Relaxed point defects in ZrTi2N3 (Fddd)

Each is one defect in a periodic cell, named by the atoms that it adds and removes. Nearby atoms may have rearranged, and its site needn't be the most stable one. Unless it was free, the lattice is the bulk crystal's, which may come from another functional.

One interstitial H atom (HN36Ti24Zr12), relaxed in r2SCAN with the lattice free:
73
Lattice="-0.0003 -8.7281 0.0033 9.273 4.3644 -0.0021 9.2728 8.7249 9.2786" pbc="T T T"
N 0.942 -5.454 0.787
N 3.848 -5.41 0.801
Zr 0.78 -3.277 0.76
Ti 3.87 -3.281 0.822
Zr 6.977 -3.274 0.77
Ti 10.013 -3.273 0.83
H 8.548 -2.177 0.837
N 3.885 -1.153 0.801
N 6.805 -0.992 0.78
Zr 3.858 1.083 0.764
Ti 6.946 1.079 0.817
N 6.997 3.217 0.803
N 10.009 3.327 0.802
Ti 2.347 -5.445 2.27
N 2.386 -3.285 2.314
N 5.356 -3.283 2.311
Ti 5.396 -1.096 2.268
Ti 8.495 -1.133 2.32
N 5.47 1.082 2.313
N 8.437 1.061 2.309
Ti 8.502 3.249 2.279
N 11.518 5.443 2.313
N 8.57 -3.385 2.424
Ti 11.591 3.247 2.363
Ti 5.415 3.255 2.356
Ti 3.864 -3.283 3.814
N 3.83 -1.159 3.828
N 10.011 -1.172 3.819
N 6.994 -1.064 3.816
Ti 6.95 1.071 3.804
N 6.923 3.195 3.831
N 3.903 3.309 3.827
N 10.086 3.296 3.835
Ti 10.057 5.427 3.828
Zr 6.945 -3.297 3.879
Zr 3.866 1.074 3.866
Zr 10.049 1.063 3.86
Zr 5.404 -1.11 5.405
N 8.466 1.013 5.43
N 14.646 1.02 5.445
N 5.449 1.123 5.439
N 11.626 1.122 5.439
Zr 8.505 3.247 5.413
N 11.556 5.382 5.439
N 8.535 5.481 5.445
Zr 11.601 7.617 5.403
Ti 8.503 -1.119 5.459
Ti 11.6 3.251 5.452
Ti 14.675 7.615 5.451
N 7.017 -1.119 6.946
Ti 6.964 1.058 6.904
Ti 13.142 1.072 6.902
Ti 10.05 5.439 6.915
N 9.984 7.612 6.941
Ti 10.046 1.061 6.988
N 10.11 3.25 6.965
N 13.079 3.256 6.955
Ti 13.135 5.444 6.981
N 13.201 7.622 6.955
N 16.17 7.614 6.964
Ti 16.231 9.804 6.997
N 8.523 0.966 8.374
Ti 11.599 3.263 8.44
Ti 8.5 7.612 8.431
Ti 14.68 7.623 8.444
N 11.55 1.13 8.469
Zr 14.69 3.264 8.502
N 11.637 5.393 8.461
N 8.465 5.478 8.469
N 14.659 5.497 8.47
Zr 11.585 7.627 8.498
Zr 17.776 7.61 8.527
N 14.707 9.759 8.458
